Relaxed structures from a DFT study of these cases:
- an O vacancy with added H near the interface of amorphous SiO2 on amorphous InGaZnO4
- an O vacancy near the interface of amorphous SiO2 on amorphous InGaZnO4

They can include metastable forms and reference structures, such as a clean host or a free molecule. Learned potentials proposed many of the starting structures, and made any amorphous part.

A periodic cell (Ga20HIn20O149Si35Zn20, charge +1), relaxed in r2SCAN:
245
Lattice="11 0 0 0 11 0 0 0 26.3236" pbc="T T T"
Si 9.312 10.121 0.117
O 7.617 10.001 0.207
O 4.678 10.3 0.231
O 6.696 1.916 0.373
O 9.753 0.585 0.497
Zn 8.809 2.176 0.636
O 4.629 3.779 0.581
Zn 0.475 5.798 0.609
O 1.57 7.478 0.559
Ga 6.264 0.189 0.751
O 2.118 2.533 0.77
O 1.999 10.435 0.845
In 5.427 5.817 0.955
O 9.58 6.021 1.078
O 6.733 7.444 1.159
O 10.021 9.057 1.152
Ga 0.898 8.798 1.907
Zn 3 3.919 1.985
In 8.708 7.599 1.988
In 1.816 1.045 2.23
O 9.056 3.24 2.222
O 1.066 4.773 2.248
O 6.056 10.896 2.529
Zn 4.553 9.494 2.615
O 4.297 5.466 2.693
Ga 10.679 3.665 2.921
O 2.617 8.527 2.865
O 10.886 7.561 3.145
O 6.024 2.938 3.2
O 0.678 10.337 3.191
O 3.454 0 3.325
O 0.486 2.11 3.483
Zn 7.867 2.536 3.536
O 3.169 2.607 3.46
Zn 3.63 7.073 3.715
O 8.177 8.639 3.727
Ga 5.555 4.598 3.809
O 7.017 5.727 3.941
Zn 0.762 5.984 3.907
Zn 7.369 10.369 3.923
In 4.992 1.299 3.983
O 5.096 8.326 4.139
Ga 2.203 9.911 4.194
O 8.555 0.883 4.304
O 10.316 4.615 4.533
In 10.628 0.645 4.76
Zn 6.788 7.525 4.802
In 9.95 8.261 4.904
O 2.383 6.233 4.95
Ga 2.523 2.284 5.161
O 6.08 -0.001 5.292
In 8.374 5.071 5.426
O 1.777 0.624 5.46
O 4.763 4.69 5.471
O 7.283 3.237 5.637
O 2.713 9.068 5.728
Zn 4.931 9.425 5.889
O 10.809 9.842 5.859
O 4.246 2.004 5.951
O 8.556 7.098 5.977
O 1.817 3.633 6.247
O 0.189 7.027 6.207
Zn 10.818 3.701 6.343
Ga 3.113 5.029 6.251
In 7.87 1.295 6.422
O 10.059 1.904 6.399
Ga 1.911 7.588 6.517
Ga 5.613 3.533 6.71
O 6.126 8.018 6.765
O 8.28 10.347 7.041
O 9.4 4.827 7.3
In 1.994 10.528 7.299
O 3.175 6.49 7.41
Ga 10.042 6.628 7.64
O 4.244 10.22 7.601
Ga 4.522 1.028 7.662
O 6.118 1.916 7.701
O 6.476 4.964 7.724
Ga 7.499 8.823 7.699
Zn 10.054 9.872 7.697
O 3.901 3.973 7.873
Zn 5.309 6.664 7.934
O 1.585 8.623 8.194
O 2.77 1.309 8.31
Zn 10.309 1.713 8.411
O 0.322 0.059 8.517
Ga 2.354 3.089 8.466
O 9.167 8.117 8.451
O 8.411 2.25 8.569
Ga 7.922 4.115 8.636
O 0.538 3.273 8.722
O 0.455 6.136 8.855
In 2.385 7.008 9.426
O 4.486 7.647 9.437
O 6.913 9.384 9.371
Ga 6.804 1.625 9.639
Zn 4.778 4.238 9.659
In 4.843 9.662 9.741
O 5.064 0.782 9.804
Ga 10.848 4.647 9.759
O 9.021 4.968 9.863
O 6.487 3.468 10.03
Zn 0.867 9.581 9.982
O 3.1 3.092 10.293
O 3.688 5.624 10.604
In 8.443 8.73 10.629
O 2.788 10.06 10.58
In 2.996 1.085 10.731
O 10.094 10.11 10.663
O 6.694 6.578 10.783
O 1.438 7.95 11.13
O 7.621 1.151 11.223
O 9.914 2.518 11.28
Ga 4.979 6.878 11.292
O 0.763 4.888 11.378
Ga 8.05 5.554 11.442
Ga 10.387 0.736 11.546
H 5.416 2.67 11.682
Zn 2.647 4.36 11.673
O 9.195 7.036 11.732
O 1.174 1.226 11.828
O 4.765 8.726 11.88
In 7.952 3.081 12.088
In 0.253 6.793 12.425
O 7.569 9.256 12.496
O 5.572 2.612 12.638
Zn 10.871 3.616 12.581
In 2.739 9.019 12.625
Zn 7.905 0.184 12.936
O 3.575 0.882 12.85
O 4.649 6.385 13.128
O 9.923 10.94 13.242
Ga 5.818 9.102 13.411
O 6.001 0.001 13.485
Si 5.006 1.248 13.521
Zn 8.544 7.888 13.532
O 3.042 4.432 13.573
O 10.378 5.286 13.631
O 2.118 7.067 13.577
O 10.43 8.297 13.691
O 1.333 10.113 13.84
In 1.675 1.242 13.898
O 8.276 1.984 13.93
Si 3.302 6.046 13.938
O 10.932 2.481 14.114
Si 10.742 9.812 14.1
O 6.741 7.833 14.472
O 4.127 9.229 14.456
In 4.947 3.935 14.64
O 4.873 1.962 14.931
Si 9.504 2.396 14.918
O 6.502 5.117 14.934
Si 9.809 5.303 15.141
O 8.665 6.473 15.273
Si 7.01 6.537 15.431
O 9.167 3.877 15.499
O 3.635 5.868 15.566
O 10.253 9.949 15.64
O 2.138 1.837 15.756
Si 4.142 9.64 16.044
O 0.021 5.635 16.14
O 9.737 1.443 16.195
O 5.42 10.586 16.29
O 2.818 10.422 16.543
O 7.891 10.71 16.67
Si 9.485 10.925 16.673
O 4.471 3.854 16.886
Si 2.491 0.953 17.036
O 6.613 6.909 16.955
O 4.374 8.357 16.991
Si 3.583 5.243 17.087
Si 6.495 0.22 17.294
O 6.311 1.844 17.357
O 2.09 4.94 17.579
Si 0.54 5.457 17.64
Si 5.357 7.409 17.846
O 3.756 1.535 17.888
Si 4.96 2.586 17.865
O 1.295 0.962 18.114
O 4.406 6.121 18.15
O 10.045 10.656 18.158
O 0.491 6.929 18.309
O 10.629 4.433 18.49
O 6.34 10.687 18.817
Si 0 0.655 19.002
O 5.922 8.113 19.194
O 10.11 1.978 19.287
O 5.267 3.228 19.309
O 2.521 7.976 19.63
Si 10.38 3.481 19.779
Si 1.041 7.328 19.763
Si 5.834 9.6 19.891
O 4.269 9.822 20.247
O 0.444 0.006 20.401
O 3.131 4.188 20.457
O 0.088 8.401 20.502
O 1.145 5.987 20.649
O 0.706 3.43 20.701
Si 4.702 3.909 20.652
O 9.144 4.028 20.69
O 5.392 5.352 20.914
Si 3.283 8.711 20.862
Si 1.732 4.575 21.146
Si 0.61 9.707 21.328
O 6.618 9.742 21.289
O 4.055 7.579 21.731
O 2.159 9.457 21.749
O 4.952 2.973 21.942
Si 5.051 6.372 22.123
Si 8.82 3.951 22.276
O 7.516 3.043 22.541
O 6.467 6.997 22.535
O 1.899 4.699 22.739
O 10.789 9.899 22.683
Si 6.696 10.366 22.804
O 6.026 0.838 22.875
O 8.556 5.426 22.943
O 8.911 8.068 22.852
Si 6.076 2.437 22.977
O 10.143 3.415 23.035
O 8.283 10.619 23.07
Si 7.898 6.883 23.237
O 4.377 5.504 23.343
Si 9.413 9.524 23.399
Si 2.921 5.039 23.931
O 6.052 9.412 23.922
O 5.718 2.915 24.491
Si 10.553 3.442 24.607
O 2.953 3.678 24.825
O 2.398 6.338 24.762
O 0.715 2.345 24.856
O 7.671 6.923 24.855
O 9.68 9.508 24.985
O 2.829 9.087 25.131
O 2.971 0.917 25.2
O 10.902 4.932 25.205
O 9.119 3.185 25.363
Si 2.218 2.365 25.474
In 8.721 5.276 25.724
In 6.261 8.431 25.672
Si 2.772 7.57 25.752
Si 3.106 10.469 25.972
Si 5.914 3.234 26.068
O 4.337 7.3 26.226
O 6.856 4.565 26.291

A periodic cell (Ga20HIn20O149Si35Zn20, charge +2, net moment 1 μB), relaxed in r2SCAN:
245
Lattice="11 0 0 0 11 0 0 0 26.3236" pbc="T T T"
Si 9.287 10.112 0.122
O 7.592 9.982 0.217
O 4.617 10.292 0.342
O 6.683 1.904 0.354
O 9.721 0.571 0.526
O 4.626 3.771 0.571
Zn 0.479 5.781 0.59
O 1.556 7.47 0.551
Ga 6.255 0.186 0.746
Zn 8.793 2.177 0.652
O 2.113 2.549 0.774
O 1.929 10.435 0.838
In 5.423 5.798 0.922
O 9.584 5.984 1.079
O 6.744 7.413 1.171
O 9.993 9.047 1.166
Ga 0.865 8.817 1.878
Zn 3.003 3.919 1.989
In 8.719 7.559 2.005
In 1.779 1.066 2.218
O 9.049 3.215 2.255
O 1.057 4.784 2.267
Zn 4.499 9.538 2.478
O 6.072 10.921 2.533
O 4.326 5.474 2.694
O 2.56 8.538 2.836
Ga 10.653 3.7 2.944
O 6.046 2.949 3.21
O 10.842 7.567 3.161
O 0.659 10.36 3.194
O 3.439 0.028 3.287
O 0.503 2.159 3.518
O 3.194 2.637 3.485
Zn 7.888 2.559 3.616
Zn 3.594 7.088 3.641
Ga 5.564 4.597 3.814
O 8.142 8.565 3.786
Zn 0.748 6 3.898
Zn 7.377 10.345 3.879
In 5.007 1.299 3.961
O 7.028 5.739 4.047
O 5.019 8.397 4.047
Ga 2.209 9.92 4.159
O 8.558 0.842 4.321
O 10.252 4.665 4.561
In 10.637 0.648 4.734
Zn 6.638 7.541 4.692
O 2.395 6.221 4.921
In 9.935 8.239 4.936
Ga 2.541 2.264 5.166
O 6.115 10.998 5.292
O 1.784 0.611 5.454
O 4.785 4.684 5.486
O 7.316 3.202 5.646
In 8.288 5.126 5.606
O 2.705 9.073 5.699
Zn 4.954 9.438 5.851
O 10.705 9.865 5.863
O 4.272 1.979 5.954
Ga 3.119 5.011 6.208
O 0.223 7.018 6.197
O 1.843 3.606 6.302
Zn 10.811 3.7 6.264
O 8.595 7.199 6.275
In 7.868 1.209 6.412
O 10.07 1.901 6.377
Ga 1.947 7.582 6.49
Ga 5.63 3.512 6.72
O 6.094 7.958 6.672
O 8.162 10.325 7.33
In 2.037 10.512 7.281
O 9.47 4.823 7.356
O 3.184 6.452 7.385
Ga 7.636 8.546 7.605
O 4.28 10.175 7.582
Ga 4.568 0.987 7.655
O 6.152 1.909 7.712
O 6.596 4.954 7.664
Ga 10.138 6.655 7.682
Zn 10.041 9.905 7.707
Zn 5.215 6.64 7.828
O 3.995 3.96 7.908
O 1.636 8.596 8.178
O 2.826 1.287 8.304
Zn 10.372 1.694 8.349
Ga 2.406 3.071 8.435
O 0.378 0.044 8.473
O 8.471 2.219 8.562
Ga 7.993 4.063 8.617
O 9.369 8.161 8.563
O 0.592 3.203 8.805
O 0.514 6.064 8.864
In 2.368 6.978 9.424
O 4.453 7.582 9.441
O 6.914 8.734 9.405
Ga 6.86 1.565 9.583
O 5.154 0.676 9.739
In 4.885 9.588 9.695
Zn 4.812 4.111 9.771
Ga 10.909 4.593 9.792
O 9.059 4.934 9.902
Zn 0.945 9.627 9.956
O 6.621 3.454 10.056
H 6.741 7.274 10.14
O 3.137 3.07 10.277
O 3.649 5.562 10.613
In 8.613 9.027 10.618
O 2.828 10.074 10.584
O 6.572 6.458 10.724
O 10.24 10.284 10.689
In 3.059 1.088 10.751
O 7.685 0.933 11.115
O 1.448 7.975 11.122
Ga 4.81 6.85 11.338
O 9.757 2.633 11.393
O 0.759 4.897 11.425
Ga 8.178 5.68 11.353
Ga 10.417 0.891 11.628
Zn 2.632 4.276 11.7
O 9.195 7.163 11.666
O 1.193 1.423 11.846
O 4.78 8.7 11.863
In 7.686 2.886 12.027
In 0.276 6.829 12.437
O 7.584 9.278 12.458
Zn 10.816 3.687 12.646
In 2.745 9.058 12.643
O 5.668 2.668 12.748
O 3.616 0.893 12.811
Zn 7.918 0.177 13.009
O 4.637 6.341 13.127
O 9.914 10.997 13.252
Ga 5.812 9.145 13.401
O 6.02 0.03 13.492
Si 5.043 1.319 13.509
Zn 8.556 7.955 13.549
O 3.016 4.4 13.586
O 10.223 5.37 13.586
O 2.128 7.058 13.564
O 10.443 8.365 13.655
O 1.341 10.202 13.791
In 1.76 1.346 13.923
O 8.26 2.027 13.918
Si 3.286 6.003 13.95
O 10.919 2.516 14.128
Si 10.766 9.877 14.094
O 6.74 7.856 14.419
O 4.122 9.243 14.429
In 5.03 3.862 14.58
O 6.523 5.147 14.842
Si 9.488 2.433 14.922
O 4.685 1.904 14.956
Si 9.759 5.349 15.148
O 8.643 6.536 15.318
Si 6.98 6.564 15.404
O 9.129 3.915 15.489
O 3.639 5.876 15.556
O 10.283 9.992 15.632
O 2.002 1.882 15.83
Si 4.124 9.655 16.028
O 0.022 5.636 16.094
O 9.693 1.472 16.192
O 5.438 10.542 16.29
O 2.812 10.473 16.481
O 7.898 10.693 16.651
Si 9.486 10.947 16.672
O 4.511 3.861 16.855
O 6.528 6.925 16.905
O 4.293 8.362 16.973
Si 2.471 0.974 17.056
Si 3.585 5.219 17.061
Si 6.503 0.203 17.287
O 6.313 1.828 17.319
O 2.085 4.894 17.525
Si 0.549 5.448 17.603
Si 4.974 2.587 17.839
Si 5.288 7.421 17.827
O 3.757 1.552 17.872
O 4.364 6.119 18.141
O 1.329 0.912 18.188
O 10.043 10.67 18.151
O 0.529 6.922 18.268
O 10.619 4.447 18.462
O 6.356 10.692 18.818
Si 10.991 0.653 19.025
O 5.883 8.126 19.16
O 10.112 1.992 19.263
O 5.287 3.23 19.283
O 2.534 7.993 19.607
Si 1.061 7.329 19.73
Si 10.38 3.494 19.756
Si 5.827 9.604 19.883
O 4.266 9.845 20.244
O 0.369 0.007 20.444
O 3.139 4.167 20.438
O 0.096 8.392 20.472
Si 4.713 3.904 20.628
O 1.175 5.99 20.616
O 0.706 3.441 20.676
O 9.149 4.032 20.683
Si 3.283 8.724 20.849
O 5.388 5.354 20.897
Si 1.744 4.574 21.12
Si 0.595 9.688 21.328
O 6.606 9.715 21.29
O 4.059 7.588 21.716
O 2.152 9.462 21.733
O 4.968 2.966 21.917
Si 5.044 6.373 22.106
Si 8.827 3.931 22.266
O 7.528 3.016 22.531
O 6.462 6.988 22.536
O 1.899 4.699 22.719
O 10.798 9.842 22.705
Si 6.69 10.35 22.802
O 6.025 0.823 22.868
O 8.908 8.041 22.859
Si 6.08 2.423 22.956
O 10.147 3.393 23.033
O 8.551 5.398 22.953
O 8.28 10.591 23.064
Si 7.893 6.856 23.229
O 4.372 5.505 23.329
Si 9.408 9.496 23.403
Si 2.918 5.036 23.912
O 6.04 9.42 23.945
O 5.711 2.909 24.47
Si 10.555 3.418 24.603
O 2.948 3.677 24.815
O 2.401 6.331 24.759
O 0.717 2.323 24.861
O 7.668 6.897 24.852
O 9.656 9.494 24.997
O 2.825 9.087 25.144
O 2.979 0.916 25.229
O 10.907 4.911 25.198
O 9.127 3.163 25.371
Si 2.22 2.368 25.473
In 8.727 5.254 25.709
Si 2.767 7.563 25.749
In 6.291 8.393 25.662
Si 5.908 3.222 26.045
Si 3.069 10.465 25.992
O 4.334 7.304 26.236
O 6.858 4.547 26.278

A periodic cell (Ga20HIn20O149Si35Zn20, charge +3), relaxed in r2SCAN:
245
Lattice="11 0 0 0 11 0 0 0 26.3236" pbc="T T T"
Si 9.331 10.072 0.132
O 4.74 10.251 0.136
O 7.64 9.948 0.246
O 6.744 1.874 0.367
O 9.797 0.53 0.511
Zn 8.873 2.133 0.521
O 4.673 3.714 0.544
O 1.584 7.449 0.511
Zn 0.47 5.776 0.567
Ga 6.289 0.15 0.729
O 2.163 2.491 0.735
O 2.074 10.386 0.82
In 5.425 5.766 0.876
O 9.561 6.001 0.992
O 6.631 7.456 1.156
O 10.037 9.013 1.176
In 8.624 7.565 1.845
Zn 3.047 3.857 1.943
Ga 0.943 8.729 1.853
O 9.131 3.205 2.127
In 1.873 0.988 2.183
O 1.106 4.724 2.199
O 6.055 10.837 2.514
Zn 4.607 9.412 2.621
O 4.341 5.402 2.669
O 2.744 8.461 2.816
Ga 10.743 3.602 2.855
O 0.035 7.471 3.084
O 6.072 2.857 3.231
O 0.732 10.245 3.162
Zn 7.91 2.43 3.329
O 3.495 10.954 3.335
O 0.531 2.043 3.432
O 3.199 2.574 3.464
O 8.193 8.559 3.641
Zn 3.71 7.001 3.707
Ga 5.588 4.532 3.784
Zn 7.425 10.302 3.828
O 7.054 5.649 3.883
Zn 0.877 5.902 3.851
In 5.026 1.234 4.001
Ga 2.261 9.817 4.13
O 8.568 0.85 4.233
O 5.156 8.273 4.233
O 10.398 4.517 4.511
In 10.642 0.592 4.678
In 9.997 8.15 4.744
Zn 6.861 7.441 4.762
O 2.46 6.153 4.958
Ga 2.517 2.202 5.141
In 8.45 4.958 5.307
O 6.216 10.947 5.301
O 1.72 0.565 5.454
O 4.839 4.649 5.481
O 7.316 3.234 5.729
O 2.671 9.024 5.705
O 10.473 9.823 5.777
O 4.225 1.894 5.926
O 8.611 6.974 5.856
Zn 5.042 9.382 5.916
O 0.237 6.992 6.118
In 7.865 1.213 6.338
O 1.845 3.558 6.312
Zn 10.823 3.61 6.307
Ga 3.179 4.956 6.256
O 10.042 1.829 6.367
Ga 1.958 7.514 6.488
Ga 5.693 3.56 6.759
O 6.195 7.986 6.903
O 9.407 4.781 7.324
In 2.006 10.475 7.269
O 3.223 6.431 7.426
Ga 10.052 6.594 7.488
Ga 4.5 1.017 7.637
Zn 9.992 9.796 7.633
O 4.257 10.186 7.556
O 8.111 10.495 7.607
O 6.133 1.897 7.659
Ga 7.544 8.762 7.836
O 3.97 3.902 7.867
O 6.446 4.909 7.954
Zn 5.241 6.641 7.97
O 1.602 8.568 8.148
O 2.731 1.272 8.287
Zn 10.316 1.621 8.364
Ga 2.352 3.067 8.383
O 9.185 8.011 8.368
O 0.285 10.944 8.447
O 8.469 2.27 8.597
Ga 8.01 4.081 8.634
O 0.529 3.19 8.813
O 0.459 6.112 8.777
In 2.345 7.005 9.423
Ga 6.814 1.563 9.453
O 4.433 7.705 9.485
O 5.041 0.761 9.661
Zn 4.867 4.144 9.726
Ga 10.92 4.664 9.733
O 6.923 9.006 9.704
In 4.677 9.715 9.733
Zn 0.833 9.629 9.948
O 9.049 4.94 9.993
H 6.712 8.085 10.052
O 3.093 3.132 10.227
O 6.623 3.34 10.213
O 2.688 10.152 10.511
O 3.681 5.611 10.557
O 6.556 6.557 10.649
In 2.972 1.168 10.72
Ga 8.296 6.369 10.779
O 7.527 0.703 10.943
O 10.34 10.499 10.896
O 1.431 8.033 11.11
In 8.426 9.804 11.091
Ga 4.857 6.904 11.331
O 0.694 4.978 11.402
O 9.648 2.583 11.59
Zn 2.584 4.364 11.624
O 9.221 7.587 11.662
O 4.807 8.774 11.919
Ga 10.561 1 11.958
In 7.599 2.512 12.047
O 1.305 1.642 12.095
O 3.787 0.465 12.525
In 0.264 6.963 12.463
In 2.765 9.239 12.629
Zn 10.747 3.808 12.66
O 5.641 2.563 12.877
O 7.623 9.511 12.971
O 4.595 6.317 13.087
Si 4.879 1.202 13.448
O 9.907 0.059 13.495
O 2.901 4.457 13.534
Ga 5.748 9.183 13.54
O 10.147 5.495 13.563
O 2.114 7.15 13.564
Zn 8.56 7.959 13.692
O 10.476 8.423 13.817
O 5.963 0.097 13.874
Si 3.235 6.055 13.913
O 1.374 10.326 13.861
Zn 7.912 0.151 14.133
O 8.233 2.09 14.091
In 1.822 1.528 14.176
O 10.907 2.653 14.188
Si 10.839 9.929 14.252
O 6.581 7.731 14.381
In 4.862 3.849 14.511
O 4.045 9.237 14.498
O 3.972 1.922 14.612
O 6.454 5.016 14.851
Si 9.51 2.553 15.025
Si 9.731 5.455 15.143
O 8.539 6.57 15.285
Si 6.86 6.471 15.369
O 3.619 5.84 15.516
O 9.132 4.029 15.558
O 10.396 10.066 15.81
O 10.987 5.79 16.076
Si 4.038 9.587 16.105
O 1.662 1.771 16.155
O 9.707 1.575 16.286
O 5.391 10.424 16.369
O 7.891 10.811 16.392
O 2.763 10.43 16.597
Si 9.502 0.044 16.736
O 4.404 3.772 16.787
O 6.454 6.84 16.881
Si 3.531 5.178 17.021
O 4.205 8.264 16.995
Si 6.494 0.174 17.231
O 6.179 1.778 17.199
Si 2.337 0.864 17.275
O 2.022 4.879 17.455
Si 0.523 5.522 17.577
Si 4.886 2.55 17.836
Si 5.242 7.346 17.829
O 3.669 1.521 17.959
O 4.328 6.027 18.13
O 0.607 6.983 18.253
O 9.823 10.761 18.27
O 10.558 4.544 18.424
O 1.293 0.644 18.482
O 6.559 10.635 18.745
O 5.893 8.095 19.111
Si 10.848 0.65 19.19
O 5.313 3.225 19.229
O 10.09 2.075 19.26
O 2.631 8.083 19.553
Si 10.351 3.59 19.727
Si 1.182 7.374 19.704
Si 5.944 9.58 19.826
O 4.397 9.912 20.181
O 3.151 4.027 20.407
O 0.203 8.403 20.469
O 0.054 0.019 20.647
O 0.692 3.513 20.607
Si 4.739 3.885 20.595
O 1.363 6.024 20.557
O 9.147 4.141 20.68
O 5.309 5.386 20.821
Si 3.363 8.835 20.795
Si 1.794 4.566 21.074
O 6.745 9.682 21.213
Si 0.617 9.694 21.375
O 2.225 9.646 21.607
O 4.097 7.682 21.69
O 5.067 2.973 21.882
Si 5.03 6.406 22.05
Si 8.869 3.957 22.267
O 7.609 2.994 22.51
O 6.486 6.942 22.453
O 1.919 4.663 22.674
Si 6.826 10.329 22.726
O 6.141 0.796 22.78
O 10.944 9.645 22.823
Si 6.164 2.393 22.922
O 8.925 7.991 22.862
O 10.224 3.428 22.971
O 8.421 10.561 22.99
O 8.548 5.374 23.051
Si 7.866 6.853 23.242
O 4.362 5.534 23.271
Si 9.478 9.422 23.418
O 6.173 9.385 23.848
Si 2.925 5.027 23.87
O 5.782 2.841 24.448
Si 10.608 3.411 24.548
O 2.372 6.317 24.697
O 0.761 2.311 24.817
O 2.986 3.671 24.782
O 7.596 6.904 24.855
O 9.656 9.427 25.014
O 2.851 9.06 25.076
O 3.016 0.892 25.165
O 10.935 4.891 25.18
O 9.155 3.136 25.265
Si 2.266 2.344 25.43
In 8.738 5.233 25.609
In 6.21 8.434 25.626
Si 2.772 7.538 25.684
Si 3.151 10.436 25.914
Si 5.962 3.18 26.022
O 4.331 7.244 26.149
O 6.894 4.517 26.256

A periodic cell (Ga20HIn20O149Si35Zn20, charge +3), relaxed in HSE06:
245
Lattice="11 0 0 0 11 0 0 0 26.3236" pbc="T T T"
Si 9.319 10.053 0.118
O 4.755 10.284 0.06
O 7.63 9.941 0.247
O 6.735 1.882 0.376
O 9.788 0.514 0.451
Zn 8.884 2.121 0.453
O 4.676 3.726 0.547
O 1.585 7.476 0.518
Zn 0.445 5.813 0.561
Ga 6.277 0.149 0.71
O 2.185 2.481 0.734
O 2.131 10.402 0.82
In 5.401 5.77 0.873
O 9.535 6.03 0.998
O 6.624 7.445 1.121
O 10.017 9.02 1.19
In 8.588 7.593 1.824
Ga 0.957 8.727 1.876
Zn 3.049 3.845 1.954
O 9.139 3.19 2.073
In 1.913 0.982 2.179
O 1.093 4.72 2.179
O 6.037 10.832 2.497
O 4.348 5.407 2.682
Zn 4.598 9.414 2.682
Ga 10.739 3.586 2.814
O 2.746 8.468 2.85
O 0.061 7.469 3.098
O 0.763 10.26 3.125
Zn 7.895 2.407 3.233
O 6.064 2.857 3.264
O 0.517 2.022 3.37
O 3.496 10.959 3.382
O 3.187 2.565 3.492
Zn 3.702 7.004 3.748
O 8.18 8.53 3.65
Ga 5.569 4.529 3.813
Zn 0.888 5.876 3.83
Zn 7.426 10.293 3.801
O 7.03 5.64 3.933
In 5.026 1.236 4.014
O 8.56 0.859 4.189
Ga 2.243 9.829 4.163
O 5.157 8.271 4.266
O 10.387 4.463 4.489
In 10.632 0.598 4.596
In 9.983 8.097 4.733
Zn 6.862 7.432 4.827
O 2.435 6.142 4.984
Ga 2.547 2.167 5.181
In 8.455 4.924 5.273
O 6.23 10.963 5.282
O 1.697 0.557 5.473
O 4.808 4.619 5.506
O 10.517 9.809 5.631
O 2.664 9.025 5.726
O 7.307 3.233 5.761
O 8.651 6.925 5.87
O 4.24 1.859 5.952
Zn 5.074 9.393 5.95
O 0.216 7.036 6.166
In 7.81 1.208 6.294
O 1.835 3.526 6.32
Zn 10.813 3.513 6.27
Ga 3.152 4.946 6.281
O 9.994 1.722 6.4
Ga 1.943 7.525 6.523
Ga 5.693 3.566 6.792
O 6.217 7.991 6.909
O 9.434 4.706 7.25
In 2.071 10.466 7.305
O 3.209 6.427 7.442
Zn 10.009 10.191 7.386
Ga 10.018 6.521 7.47
O 8.144 10.388 7.455
O 4.298 10.184 7.595
Ga 4.518 1.011 7.695
O 6.145 1.905 7.696
O 3.939 3.885 7.885
Zn 5.223 6.667 7.949
O 6.46 4.905 7.96
Ga 7.476 8.765 7.996
O 1.624 8.58 8.162
O 2.737 1.268 8.293
Ga 2.317 3.045 8.404
Zn 10.295 1.678 8.463
O 0.319 10.981 8.452
Ga 8.07 4.121 8.564
O 8.821 7.531 8.572
O 8.442 2.308 8.68
O 0.506 3.221 8.831
O 0.437 6.132 8.775
In 2.342 7.039 9.443
Ga 6.767 1.669 9.536
O 4.485 7.683 9.523
O 5.026 0.79 9.684
Zn 4.747 4.091 9.746
O 6.945 9.107 9.747
Ga 10.876 4.701 9.752
In 4.825 9.7 9.825
O 9.018 5.02 9.932
Zn 0.813 9.678 9.989
Ga 8.387 6.759 10.241
O 3.023 3.105 10.252
O 6.527 3.422 10.328
O 2.731 10.125 10.526
O 3.646 5.618 10.561
In 2.981 1.137 10.751
H 6.65 5.26 10.817
O 6.635 6.238 10.819
O 10.27 10.589 10.854
O 7.476 0.804 11.013
O 1.387 8.052 11.093
In 8.348 9.886 11.104
Ga 4.865 6.91 11.315
O 0.657 5.005 11.408
O 9.631 2.623 11.63
Zn 2.532 4.381 11.632
O 9.169 7.651 11.587
O 4.822 8.761 11.942
Ga 10.542 1.032 11.98
O 1.309 1.597 12.12
In 7.594 2.569 12.124
In 0.209 6.999 12.436
O 3.835 0.456 12.52
In 2.765 9.231 12.641
Zn 10.702 3.861 12.695
O 5.644 2.583 12.953
O 7.605 9.559 13.002
O 4.582 6.315 13.063
O 9.91 0.074 13.5
Si 4.871 1.215 13.482
O 2.891 4.481 13.534
O 2.114 7.17 13.518
O 10.175 5.536 13.599
Zn 8.51 7.914 13.571
Ga 5.752 9.208 13.564
O 10.43 8.432 13.792
O 5.947 0.121 13.94
Si 3.226 6.075 13.895
O 1.358 10.301 13.87
O 8.245 2.105 14.127
Zn 7.904 0.168 14.174
In 1.786 1.505 14.201
O 10.909 2.663 14.197
Si 10.813 9.922 14.247
O 6.569 7.711 14.337
In 4.82 3.863 14.527
O 4.048 9.253 14.514
O 3.914 1.936 14.598
O 6.407 5.025 14.89
Si 9.524 2.567 15.05
Si 9.727 5.487 15.164
O 8.517 6.572 15.27
Si 6.849 6.482 15.36
O 3.596 5.863 15.504
O 9.157 4.046 15.57
O 10.362 10.063 15.802
O 10.959 5.841 16.117
Si 4.035 9.6 16.119
O 1.638 1.755 16.174
O 9.717 1.579 16.3
O 5.388 10.425 16.409
O 7.882 10.844 16.427
O 2.764 10.442 16.608
Si 9.499 0.049 16.747
O 4.371 3.788 16.791
O 6.456 6.898 16.863
Si 3.522 5.211 17.012
O 4.187 8.275 17.003
O 6.153 1.795 17.212
Si 6.483 0.197 17.257
Si 2.328 0.866 17.292
O 2.014 4.932 17.461
Si 0.51 5.551 17.602
Si 4.861 2.572 17.842
Si 5.244 7.372 17.82
O 3.651 1.541 17.967
O 4.344 6.043 18.111
O 0.577 6.999 18.301
O 9.838 10.758 18.273
O 10.565 4.545 18.436
O 1.304 0.632 18.51
O 6.548 10.668 18.772
O 5.889 8.123 19.103
Si 10.855 0.641 19.201
O 5.289 3.244 19.233
O 10.108 2.069 19.264
O 2.613 8.102 19.578
Si 10.35 3.585 19.728
Si 1.175 7.38 19.741
Si 5.937 9.597 19.834
O 4.394 9.918 20.202
O 3.138 3.999 20.455
O 0.2 8.393 20.525
O 0.677 3.526 20.625
Si 4.728 3.884 20.61
O 1.384 6.025 20.573
O 0.047 0.009 20.659
O 9.131 4.12 20.666
O 5.276 5.391 20.827
Si 3.354 8.848 20.813
Si 1.784 4.565 21.098
O 6.744 9.697 21.216
Si 0.615 9.698 21.403
O 2.222 9.66 21.632
O 4.085 7.692 21.701
O 5.091 2.973 21.886
Si 5.011 6.414 22.052
Si 8.864 3.956 22.254
O 6.47 6.94 22.448
O 7.622 2.979 22.521
O 1.897 4.676 22.697
Si 6.826 10.33 22.729
O 6.146 0.796 22.803
O 8.916 7.988 22.84
O 10.938 9.655 22.849
Si 6.175 2.392 22.93
O 10.226 3.453 22.961
O 8.534 5.378 23.01
O 8.418 10.554 23.004
Si 7.859 6.848 23.216
O 4.341 5.549 23.275
Si 9.468 9.407 23.418
O 6.177 9.377 23.839
Si 2.912 5.041 23.88
O 5.794 2.848 24.454
Si 10.599 3.459 24.535
O 2.364 6.327 24.716
O 0.745 2.363 24.838
O 2.981 3.687 24.791
O 7.593 6.896 24.828
O 9.628 9.372 25.017
O 2.986 0.905 25.132
O 2.844 9.071 25.066
O 9.145 3.182 25.244
O 10.902 4.937 25.171
Si 2.257 2.358 25.427
In 8.719 5.256 25.621
In 6.206 8.428 25.604
Si 2.767 7.558 25.686
Si 3.16 10.455 25.884
Si 5.963 3.191 26.027
O 4.322 7.257 26.152
O 6.882 4.531 26.266
